Relaxed structures: In0.4375Ga0.5625As0.5625P0.4375/Al0.1875Ga0.8125As0.125P0.875 on GaAs(001)

Each layer is strained to the substrate's lattice, and an alloy is one quasirandom cell.

A superlattice of the two layers (Al4As18Ga35In9P30), relaxed in r2SCAN:
96
Lattice="7.9917 0 0 0 7.9917 0 0 0 33.4102" pbc="T T T"
In 7.974 3.996 0.72
Ga 4.004 4.067 0.721
Ga 4.004 7.916 0.772
Ga 7.973 7.961 0.751
P 2 7.889 2.069
P 5.978 7.968 2.138
As 2.096 4.093 2.181
As 5.886 4.001 2.251
In 2.063 1.927 3.582
Ga 5.929 1.913 3.551
Ga 1.997 6.063 3.576
Ga 5.993 6.062 3.585
P 0.003 6.031 4.847
As 7.881 1.978 4.966
As 3.993 6.035 5.05
As 4.107 1.967 5.186
Ga 4.039 4.043 6.52
In 7.951 4.087 6.452
In 0.005 7.917 6.519
Ga 3.989 7.952 6.571
P 2.092 7.97 7.936
As 2.075 4.006 7.954
As 5.921 4.125 8.084
As 5.901 7.878 8.051
In 2.022 1.932 9.52
In 5.984 1.98 9.558
In 2.052 6.047 9.563
Ga 5.944 6.034 9.609
P 7.893 6.108 10.931
P 0.014 1.861 11.047
P 4.099 6.023 11.089
As 3.994 1.986 11.217
In 7.957 4.017 12.353
Ga 7.954 7.941 12.443
Ga 4.043 4.094 12.466
Ga 4.031 7.908 12.546
As 2.065 4.13 13.839
P 1.97 7.858 13.77
P 6.019 7.97 13.898
As 5.939 4.01 13.979
In 2.009 1.946 15.211
Ga 5.988 1.931 15.287
Ga 1.954 6.052 15.297
Ga 6.04 6.056 15.333
P 0.014 6.012 16.682
As 3.985 6.031 16.701
As 4.065 1.977 16.779
As 7.924 1.994 16.756
Ga 4.006 4.024 18.128
Ga 7.985 4.068 18.08
Al 0.036 7.932 18.08
Ga 3.963 7.978 18.166
P 1.982 4.017 19.423
P 6.012 4.035 19.447
P 1.974 7.977 19.462
As 6.02 7.962 19.481
Ga 1.943 2.013 20.746
Ga 6.05 2.055 20.78
Ga 1.992 5.984 20.8
Ga 5.999 5.945 20.86
P 0.007 2.011 22.14
As 3.989 2.007 22.116
P 3.984 5.985 22.145
P 0.012 5.983 22.155
Al 0.001 0 23.46
Ga 0.007 3.997 23.469
Ga 3.987 4.034 23.491
Al 3.994 7.953 23.487
P 1.992 3.999 24.787
P 5.997 4.002 24.789
P 1.992 7.987 24.789
P 5.999 7.986 24.789
Ga 1.997 2.012 26.098
Ga 5.992 2.004 26.109
Ga 1.99 5.978 26.107
Ga 5.999 5.987 26.121
P 0.008 2.01 27.428
P 3.985 2.014 27.42
P 0.007 5.979 27.435
P 3.985 5.974 27.425
Ga 3.945 0.001 28.698
Al 0.046 7.988 28.713
Ga 0.002 3.997 28.771
Ga 3.99 3.991 28.78
As 5.981 0 30.037
P 1.988 3.993 30.115
P 6 3.992 30.104
P 2.006 7.982 30.059
Ga 1.971 1.966 31.405
Ga 6.015 2.007 31.433
Ga 2.005 6.012 31.424
Ga 5.984 5.98 31.425
P 0.002 1.885 32.742
P 7.979 6.084 32.712
As 3.987 1.988 32.821
P 4.007 6 32.762
